Relaxed surfaces of V5MnCl12 (P-3m1)

Miller indices refer to the conventional cell with roughly a = 7.2 Å, c = 17.5 Å. A slab's termination, or an adsorbate's site, needn't be the most stable one. Unless it was free, the lattice is the bulk crystal's, which may come from another functional.

A (01-12) slab (96 Cl, 8 Mn and 40 V atoms), relaxed in r2SCAN+rVV10+U with the first 90 atoms held:
144
Lattice="7.1388 0 0 0 21.6063 0 0 0 35.122" pbc="T T F"
Cl 0.008 3.462 12.384
V 5.356 5.19 12.431
Cl 7.129 6.948 12.415
Cl 0.016 10.69 12.374
V 5.359 12.414 12.428
V 1.792 12.45 12.441
Cl 7.133 14.171 12.381
Cl 0.016 17.843 12.392
V 5.361 19.566 12.448
Cl 7.133 21.328 12.426
Cl 3.56 3.461 12.474
V 1.786 5.22 12.458
Cl 3.578 6.948 12.505
Cl 3.564 10.688 12.463
Cl 3.586 14.173 12.497
Cl 3.564 17.845 12.508
V 1.79 19.602 12.462
Cl 3.586 21.326 12.515
Cl 5.303 5.215 14.928
Cl 1.816 12.428 14.935
Cl 5.31 12.444 14.922
Cl 5.313 19.588 14.944
Mn 3.585 3.366 15.006
Cl 1.811 5.19 14.95
V 3.536 6.983 15.001
Mn 3.585 10.601 14.995
V 3.548 14.217 14.99
Cl 1.836 16.019 15.049
V 3.6 17.787 15.001
Cl 1.836 19.555 14.953
V 3.548 21.356 15.011
Cl 1.816 1.539 15.067
Cl 5.31 1.522 15.079
Cl 1.811 8.777 15.051
Cl 5.303 8.752 15.073
Cl 5.313 15.985 15.057
Cl 3.564 3.279 17.538
Cl 3.578 7.019 17.496
V 1.786 8.747 17.543
Cl 3.56 10.506 17.527
Cl 3.586 14.247 17.486
V 1.79 15.971 17.54
Cl 3.564 17.729 17.493
Cl 3.586 21.4 17.505
V 1.792 1.517 17.56
V 5.359 1.553 17.574
Cl 0.016 3.277 17.628
Cl 7.129 7.019 17.587
V 5.356 8.777 17.571
Cl 0.008 10.505 17.617
Cl 7.133 14.246 17.575
V 5.361 16.008 17.553
Cl 0.016 17.73 17.609
Cl 7.133 21.402 17.621
Cl 1.734 8.773 20.04
Cl 1.741 16.002 20.035
Cl 5.385 15.986 20.047
Cl 1.743 1.539 20.056
Cl 5.406 1.506 20.065
V 7.117 3.307 20.123
Mn 0.016 6.923 20.118
Cl 5.381 8.747 20.062
V 7.106 10.541 20.113
Mn 0.016 14.158 20.108
V 7.117 17.775 20.103
V 0.031 21.344 20.113
Cl 1.741 5.08 20.191
Cl 5.385 5.096 20.179
Cl 1.734 12.309 20.186
Cl 5.381 12.335 20.164
Cl 1.743 19.542 20.17
Cl 5.406 19.576 20.161
Cl 0.016 3.351 22.617
Cl 0.008 10.576 22.609
Cl 7.129 14.063 22.639
Cl 0.016 17.805 22.598
Cl 7.133 21.286 22.605
Cl 3.564 3.353 22.733
V 1.79 5.111 22.686
V 5.361 5.074 22.673
Cl 3.586 6.834 22.74
Cl 7.133 6.836 22.651
Cl 3.56 10.576 22.699
V 1.786 12.334 22.683
V 5.356 12.305 22.655
Cl 3.578 14.062 22.73
Cl 3.564 17.803 22.688
V 5.359 19.528 22.652
V 1.792 19.565 22.666
Cl 3.586 21.287 22.721
Cl 3.585 14.343 7.109
Cl 3.566 17.703 7.11
Cl 0.001 14.332 7.38
Cl 0.013 17.712 7.387
V 1.874 16.011 7.459
V 5.277 16.037 7.457
Cl 1.678 8.856 9.549
Cl 5.426 1.645 9.59
Cl 1.659 1.652 9.558
Cl 5.446 8.857 9.573
V 7.109 3.354 9.94
Cl 1.67 5.208 9.928
Cl 5.442 5.232 9.908
V 7.132 10.56 9.928
Cl 1.727 12.392 9.929
Cl 5.443 12.421 9.924
V 0.038 14.22 9.895
Cl 1.739 16.04 9.894
Cl 5.409 15.992 9.892
V 7.11 17.819 9.904
Cl 1.685 19.626 9.949
Cl 5.417 19.637 9.935
Mn 0 7.182 9.972
Mn 7.125 21.583 9.98
Mn 3.562 10.33 25.147
Cl 1.84 1.545 25.222
Cl 5.316 1.503 25.22
V 3.608 3.314 25.22
Cl 1.869 5.103 25.189
Cl 5.299 5.135 25.184
V 3.559 6.961 25.186
Cl 1.844 12.258 25.194
Cl 5.255 12.281 25.169
V 3.532 14.079 25.221
Cl 1.816 15.89 25.22
Cl 5.301 15.855 25.237
Mn 3.592 17.724 25.227
Cl 1.822 19.547 25.167
Cl 5.309 19.566 25.153
V 3.547 21.34 25.209
Cl 1.869 8.656 25.539
Cl 5.244 8.661 25.568
V 1.711 1.499 27.658
V 5.45 1.526 27.658
Cl 3.574 3.204 27.734
Cl 3.582 14.181 27.736
V 1.713 15.863 27.658
V 5.449 15.88 27.674
Cl 3.587 21.433 27.721
Cl 3.573 17.556 27.775
Cl 0.02 3.194 28.011
Cl 0.006 14.194 28.026
Cl 0.017 17.556 27.993
Cl 0.001 21.44 28.001

A (0001) slab (48 Cl, 4 Mn and 20 V atoms), relaxed in r2SCAN+rVV10+U:
72
Lattice="7.1388 0 0 0 12.4563 0 0 0 32.2952" pbc="T T F"
V 0.103 12.43 7.698
Cl 7.124 2.064 8.731
Cl 5.377 11.473 8.726
Cl 3.568 2.077 8.786
Cl 1.784 5.208 8.773
Cl 5.299 5.232 8.82
Cl 3.579 8.325 8.776
Cl 0.024 8.373 8.762
Cl 1.858 11.419 8.823
V 3.527 4.258 10.143
V 1.845 7.236 10.121
V 5.33 7.29 10.122
V 1.812 1.1 10.235
V 7.127 10.339 10.231
V 5.311 1.082 10.257
Cl 0.005 0.016 11.56
Cl 1.806 3.101 11.635
Cl 5.289 3.107 11.615
Cl 0.004 6.34 11.617
Cl 3.585 6.259 11.606
Cl 1.736 9.331 11.613
Cl 5.392 9.35 11.63
Cl 3.554 0.089 11.662
Mn 0.015 8.289 13.149
Mn 3.572 2.179 13.198
Cl 1.805 1.132 14.692
Cl 5.287 1.137 14.719
Cl 3.545 4.172 14.718
Cl 5.373 7.345 14.713
Cl 7.128 10.345 14.682
Cl 3.572 10.442 14.745
Cl 7.135 4.22 14.757
Cl 1.731 7.347 14.756
V 3.528 0.053 16.139
V 5.342 3.192 16.14
V 1.783 9.42 16.147
V 5.353 9.38 16.148
V 1.772 3.152 16.154
V 7.097 6.291 16.156
Cl 3.566 2.124 17.538
Cl 5.301 11.453 17.539
Cl 7.114 2.172 17.577
Cl 1.717 5.207 17.576
Cl 5.374 5.212 17.603
Cl 0.003 8.357 17.55
Cl 3.559 8.455 17.613
Cl 1.803 11.455 17.582
Mn 0.002 4.164 19.097
Mn 3.584 10.511 19.145
Cl 7.122 6.255 20.632
Cl 3.572 0.004 20.678
Cl 0.015 0.084 20.689
Cl 1.718 3.236 20.68
Cl 5.374 3.242 20.659
Cl 3.573 6.328 20.735
Cl 1.821 9.45 20.664
Cl 5.304 9.469 20.682
V 1.74 5.262 22.038
V 5.38 5.244 22.06
V 3.556 8.461 22.064
V 7.095 2.085 22.152
V 1.76 11.51 22.172
V 5.413 11.563 22.174
Cl 1.729 1.112 23.475
Cl 5.352 1.136 23.523
Cl 7.136 4.267 23.508
Cl 5.427 7.381 23.471
Cl 3.592 10.427 23.533
Cl 0.008 10.475 23.519
Cl 3.553 4.28 23.564
Cl 1.807 7.327 23.569
V 3.673 6.37 24.597

A (01-12) slab (96 Cl, 8 Mn and 40 V atoms), relaxed in r2SCAN+rVV10+U with the first 72 atoms held:
144
Lattice="7.1388 0 0 0 21.6063 0 0 0 32.6021" pbc="T T F"
Cl 1.741 1.772 12.392
Cl 5.385 1.756 12.405
Cl 1.743 8.916 12.414
Cl 5.406 8.883 12.422
Cl 1.734 16.15 12.398
Cl 5.381 16.124 12.42
V 7.117 3.546 12.46
Cl 1.743 5.313 12.527
Cl 5.406 5.347 12.519
V 0.031 7.115 12.471
V 7.117 10.684 12.481
Cl 1.741 12.457 12.549
Cl 5.385 12.473 12.536
Mn 0.016 14.3 12.476
V 7.106 17.918 12.471
Cl 1.734 19.686 12.543
Cl 5.381 19.712 12.521
Mn 0.016 21.535 12.465
Cl 0.016 3.575 14.956
Cl 3.564 3.574 15.045
V 1.792 5.336 15.023
V 5.359 5.299 15.01
Cl 7.133 7.057 14.963
Cl 0.016 10.728 14.974
V 1.79 12.488 15.044
V 5.361 12.451 15.03
Cl 7.133 14.213 15.008
Cl 0.008 17.954 14.966
V 1.786 19.711 15.041
V 5.356 19.682 15.013
Cl 7.129 21.44 14.997
Cl 3.586 7.058 15.079
Cl 3.564 10.73 15.09
Cl 3.586 14.211 15.097
Cl 3.56 17.953 15.056
Cl 3.578 21.439 15.087
Cl 1.816 5.314 17.517
Cl 5.31 5.33 17.505
Cl 1.836 12.44 17.535
Cl 5.313 12.474 17.526
Cl 1.811 19.681 17.532
Cl 5.303 19.707 17.51
Cl 1.811 1.663 17.634
Mn 3.585 3.486 17.578
V 3.548 7.103 17.573
Cl 1.836 8.904 17.631
Cl 5.313 8.87 17.639
V 3.6 10.672 17.583
V 3.548 14.241 17.593
Cl 1.816 16.03 17.649
Mn 3.585 17.858 17.588
V 3.536 21.475 17.583
Cl 5.303 1.637 17.656
Cl 5.31 16.014 17.661
V 1.786 1.633 20.125
Cl 3.56 3.391 20.109
Cl 3.586 7.133 20.068
V 1.79 8.856 20.122
V 5.361 8.893 20.135
Cl 3.564 10.614 20.075
Cl 3.586 14.286 20.087
V 1.792 16.008 20.143
Cl 3.564 17.77 20.12
Cl 3.578 21.511 20.079
V 5.356 1.662 20.153
Cl 0.008 3.39 20.199
Cl 7.133 7.131 20.158
Cl 0.016 10.615 20.191
Cl 7.133 14.287 20.203
V 5.359 16.045 20.156
Cl 0.016 17.769 20.21
Cl 7.129 21.51 20.169
Cl 1.895 5.355 7.134
Cl 5.248 5.38 7.133
Cl 1.865 12.582 7.124
Cl 5.236 12.602 7.096
Cl 1.869 19.805 7.11
Cl 5.243 19.816 7.082
Cl 1.888 1.793 7.389
Cl 5.253 1.771 7.399
Cl 1.891 8.962 7.413
Cl 5.235 8.955 7.425
Cl 1.884 16.188 7.395
Cl 5.227 16.171 7.417
V 3.551 21.516 7.445
V 3.587 3.664 7.468
V 3.555 7.078 7.474
V 3.54 14.301 7.452
Mn 3.57 18.149 7.545
Mn 3.57 10.929 7.559
Cl 3.587 0.017 9.888
Cl 7.13 0.021 9.924
V 1.787 1.742 9.898
V 5.361 1.785 9.912
Cl 3.558 3.503 9.906
Cl 3.59 7.182 9.915
V 1.793 8.901 9.919
V 5.362 8.944 9.934
Cl 3.58 14.399 9.898
Cl 7.127 14.405 9.93
V 1.784 16.126 9.9
V 5.355 16.162 9.93
Cl 0.017 3.502 9.962
Cl 7.133 7.184 9.968
Cl 0.02 10.662 9.984
Cl 3.566 10.67 10.011
Cl 0.009 17.886 9.972
Cl 3.56 17.891 9.996
Cl 1.736 1.667 22.628
Cl 1.741 8.895 22.623
Cl 5.384 8.874 22.636
Cl 1.742 16.033 22.643
Cl 5.383 1.636 22.651
V 7.104 3.431 22.689
Cl 1.733 5.2 22.707
Cl 5.383 5.23 22.689
Mn 0.021 7.065 22.702
V 7.112 10.663 22.679
Cl 1.743 12.427 22.69
Cl 5.401 12.466 22.69
V 0.031 14.232 22.693
Cl 5.407 15.999 22.652
V 7.117 17.8 22.701
Cl 1.741 19.574 22.717
Cl 5.392 19.598 22.7
Mn 0.025 21.437 22.711
V 1.878 5.213 25.147
V 5.278 5.194 25.128
V 1.874 12.446 25.129
V 5.272 12.419 25.129
V 5.288 19.573 25.14
Cl 0.011 3.515 25.199
Cl 0 6.888 25.249
Cl 0.01 10.745 25.189
Cl 7.135 14.118 25.203
Cl 0.021 17.894 25.211
V 1.887 19.593 25.157
Cl 0.009 21.267 25.257
Cl 3.572 3.525 25.491
Cl 3.585 6.888 25.471
Cl 3.563 10.75 25.473
Cl 3.583 14.111 25.484
Cl 3.581 17.905 25.502
Cl 3.595 21.267 25.479

A (01-11) slab (96 Cl, 8 Mn and 40 V atoms), relaxed in r2SCAN+rVV10+U with the first 62 atoms held:
144
Lattice="14.357 0 0 -3.4494 18.8047 0 0 0 27.6966" pbc="T T F"
Cl 5.332 0.325 11.648
Cl 12.511 0.325 11.648
Cl 0.105 9.805 11.62
Cl 7.283 9.805 11.62
Cl 1.885 0.337 11.66
Cl 9.064 0.337 11.66
Cl 3.703 9.769 11.66
Cl 10.882 9.769 11.66
V 3.614 2.068 12.144
V 10.792 2.068 12.144
V -1.703 11.462 12.11
V 1.921 11.452 12.092
V 5.475 11.462 12.11
V 9.099 11.452 12.092
Cl 1.909 3.825 12.582
Cl 5.378 3.778 12.57
Cl 9.088 3.825 12.582
Cl 12.556 3.778 12.57
Cl 0.114 13.114 12.568
Cl 3.695 13.122 12.632
Cl 7.293 13.114 12.568
Cl 10.873 13.122 12.632
V 3.674 5.506 13.121
V 10.853 5.506 13.121
Cl 1.936 7.23 13.623
Cl 5.427 7.21 13.616
Cl 9.114 7.23 13.623
Cl 12.606 7.21 13.616
Cl 0.155 16.786 13.561
Cl 3.754 16.76 13.595
Cl 7.334 16.786 13.561
Cl 10.932 16.76 13.595
V -1.648 18.45 14.05
V 1.966 18.438 14.034
V 5.531 18.45 14.05
V 9.145 18.438 14.034
Mn 3.685 9.003 14.087
Mn 10.864 9.003 14.087
Cl 3.615 1.299 14.509
Cl 10.793 1.299 14.509
Cl -1.725 10.768 14.509
Cl 1.97 10.808 14.508
Cl 5.453 10.768 14.509
Cl 9.149 10.808 14.508
Cl 0.016 1.296 14.575
Cl 7.195 1.296 14.575
V 3.735 12.49 15.052
V 10.913 12.49 15.052
Cl 3.675 4.891 15.532
Cl 10.854 4.891 15.532
Cl -1.696 14.198 15.542
Cl 5.482 14.198 15.542
Cl 0.099 4.852 15.596
Cl 7.278 4.852 15.596
Cl 1.993 14.208 15.556
Cl 9.171 14.208 15.556
V 5.492 6.531 16.011
V 12.671 6.531 16.011
V 1.873 6.551 16.018
V 9.051 6.551 16.018
Mn 3.736 15.987 16.019
Mn 10.915 15.987 16.019
V 0.044 3.791 7.713
V 7.222 3.791 7.713
Cl 1.799 5.397 7.8
Cl 5.488 5.419 7.808
Cl 8.978 5.397 7.8
Cl 12.667 5.419 7.808
Cl -1.618 8.923 8.484
Cl 1.79 8.895 8.486
Cl 5.56 8.923 8.484
Cl 8.969 8.895 8.486
Mn 0.072 7.262 8.597
Mn 7.25 7.262 8.597
V 0.098 10.462 9.286
V 7.277 10.462 9.286
Cl 3.65 2.845 9.705
Cl 10.828 2.845 9.705
Cl -1.58 12.242 9.687
Cl 1.798 12.226 9.672
Cl 5.598 12.242 9.687
Cl 8.977 12.226 9.672
Cl 0.049 2.774 9.851
Cl 7.228 2.774 9.851
V 1.863 4.515 10.205
V 5.424 4.536 10.214
V 9.041 4.515 10.205
V 12.602 4.536 10.214
Mn 0.122 14.088 10.343
Mn 7.301 14.088 10.343
Cl -1.545 15.832 10.343
Cl 1.821 15.804 10.347
Cl 5.634 15.832 10.343
Cl 9 15.804 10.347
Cl 3.636 6.171 10.694
Cl 10.814 6.171 10.694
Cl 0.062 6.141 10.771
Cl 7.24 6.141 10.771
V 0.151 17.339 11.201
V 7.329 17.339 11.201
Cl 0.098 8.161 16.367
Cl 7.276 8.161 16.367
Cl -1.676 17.749 16.438
Cl 5.503 17.749 16.438
Cl 2.019 17.788 16.437
Cl 9.198 17.788 16.437
Cl 3.685 8.207 16.456
Cl 10.864 8.207 16.456
V 0.055 0.676 17.01
V 7.233 0.676 17.01
Cl 1.765 2.41 17.431
Cl 5.532 2.423 17.435
Cl 8.943 2.41 17.431
Cl 12.711 2.423 17.435
Cl 3.738 11.883 17.482
Cl 10.917 11.883 17.482
Cl 0.15 11.819 17.725
Cl 7.329 11.819 17.725
V -1.559 13.515 17.879
V 1.859 13.514 17.887
V 5.619 13.515 17.879
V 9.038 13.514 17.887
V 0.063 4.212 17.987
V 7.242 4.212 17.987
Cl 1.817 5.775 18.298
Cl 5.488 5.779 18.337
Cl 8.995 5.775 18.298
Cl 12.667 5.779 18.337
Cl 3.741 15.11 18.425
Cl 10.919 15.11 18.425
Cl 0.149 15.049 18.638
Cl 7.327 15.049 18.638
Cl 0.057 0.097 19.431
Cl 7.236 0.097 19.431
Cl 3.65 0.052 19.582
Cl 10.829 0.052 19.582
V 1.938 1.754 19.771
V 5.359 1.759 19.772
V 9.117 1.754 19.771
V 12.538 1.759 19.772
Cl 0.063 3.334 20.338
Cl 7.241 3.334 20.338
Cl 3.646 3.242 20.592
Cl 10.825 3.242 20.592

A (10-11) slab (96 Cl, 8 Mn and 40 V atoms), relaxed in r2SCAN+rVV10+U with the first 54 atoms held:
144
Lattice="14.357 0 0 3.6499 18.7668 0 0 0 26.2767" pbc="T T F"
Cl 0.087 0.029 11.639
Cl 7.266 0.029 11.639
Cl 3.689 0.064 11.585
Cl 10.868 0.064 11.585
Cl 5.453 3.303 11.641
Cl 12.632 3.303 11.641
Cl 3.695 6.314 11.638
Cl 7.293 6.347 11.583
Cl 10.873 6.314 11.638
Cl 14.471 6.347 11.583
Cl 3.715 12.634 11.6
Cl 7.295 12.59 11.65
Cl 10.893 12.634 11.6
Cl 14.473 12.59 11.65
Cl 5.478 15.781 11.625
Cl 12.657 15.781 11.625
Cl 1.97 3.335 11.666
Cl 9.149 3.335 11.666
Cl 1.878 9.584 11.651
Cl 5.567 9.614 11.675
Cl 9.057 9.584 11.651
Cl 12.745 9.614 11.675
Cl 9.188 15.81 11.665
Cl 16.367 15.81 11.665
V 3.735 4.313 13.139
V 10.913 4.313 13.139
V 7.334 10.587 13.143
V 14.513 10.587 13.143
V 3.774 16.79 13.133
V 10.953 16.79 13.133
Cl 3.734 2.322 14.634
Cl 7.332 2.269 14.643
Cl 10.912 2.322 14.634
Cl 14.511 2.269 14.643
Cl 1.993 5.343 14.602
Cl 5.482 5.344 14.585
Cl 9.171 5.343 14.602
Cl 12.661 5.344 14.585
Cl 7.334 8.603 14.646
Cl 14.512 8.603 14.646
Cl 5.614 11.63 14.625
Cl 9.061 11.628 14.607
Cl 12.793 11.63 14.625
Cl 16.24 11.628 14.607
Cl 3.776 14.808 14.636
Cl 10.954 14.808 14.636
Cl 5.528 17.816 14.581
Cl 9.215 17.827 14.599
Cl 12.706 17.816 14.581
Cl 16.393 17.827 14.599
Cl 3.754 8.561 14.656
Cl 10.932 8.561 14.656
Cl 7.378 14.738 14.663
Cl 14.556 14.738 14.663
V 7.412 6.254 7.729
V 3.531 12.506 7.729
V 7.339 18.755 7.719
Cl 1.894 1.094 8.704
Cl 5.474 1.09 8.714
Cl 5.565 7.341 8.673
Cl 9.133 7.409 8.749
Cl 5.378 13.621 8.675
Cl 9.039 1.135 8.814
Cl 12.74 1.081 8.752
Cl 7.285 4.218 8.835
Cl 3.748 4.257 8.778
Cl 10.842 4.306 8.755
Cl 14.494 4.339 8.815
Cl 1.95 7.427 8.803
Cl 12.621 7.353 8.759
Cl 7.257 10.547 8.791
Cl 10.857 10.617 8.829
Cl 14.527 10.611 8.765
Cl 12.655 13.648 8.79
Cl 9.063 13.703 8.821
Cl 16.234 13.709 8.818
Cl 3.785 16.743 8.794
Cl 7.317 16.717 8.827
Cl 10.897 16.775 8.775
Cl 14.528 16.84 8.809
Cl 3.706 10.488 8.856
Mn 10.945 2.061 10.046
V 12.686 5.334 10.146
V 1.87 5.385 10.121
Mn 14.375 8.353 10.051
V 12.658 11.627 10.139
V 9.134 11.672 10.148
V 12.743 17.837 10.142
V 16.278 17.853 10.133
V 5.455 5.329 10.23
V 9.161 5.305 10.23
V 5.535 11.616 10.228
V 10.91 14.648 10.151
V 5.486 17.826 10.242
V 9.194 17.783 10.218
Mn 3.636 2.241 10.324
Mn 7.347 8.525 10.328
V 16.198 11.587 10.274
V 3.683 14.745 10.276
Mn 7.379 0.099 15.955
V 5.518 3.328 15.992
V 9.17 3.343 15.99
Mn 3.671 6.4 15.969
V 1.888 9.639 15.994
V 5.564 9.603 16.025
V 7.371 12.656 16.038
V 5.531 15.835 15.978
V 9.197 15.803 16.001
V 1.867 3.277 16.105
V 12.782 3.319 16.095
V 9.218 9.551 16.111
V 12.66 9.611 16.118
V 14.495 12.726 16.131
V 12.84 15.753 16.108
V 16.273 15.805 16.108
Mn 14.395 0.266 16.22
Mn 10.994 6.539 16.207
Cl 1.978 1.219 17.414
Cl 9.216 1.213 17.444
Cl 9.227 13.69 17.433
Cl 16.308 13.741 17.427
Cl 12.686 1.321 17.514
Cl 10.879 4.299 17.47
Cl 14.539 4.348 17.455
Cl 3.783 4.364 17.452
Cl 7.328 4.385 17.46
Cl 5.553 7.542 17.528
Cl 9.099 7.512 17.451
Cl 12.745 7.581 17.487
Cl 3.75 10.643 17.49
Cl 7.312 10.626 17.472
Cl 10.894 10.612 17.479
Cl 14.546 10.607 17.482
Cl 5.616 13.76 17.528
Cl 12.757 13.766 17.484
Cl 3.819 16.783 17.46
Cl 7.379 16.816 17.491
Cl 10.921 16.841 17.465
Cl 14.527 16.843 17.457
Cl 5.656 1.351 17.616
Cl 1.97 7.58 17.562
V 7.482 14.735 18.546
V 7.557 2.347 18.567
V 3.778 8.595 18.607
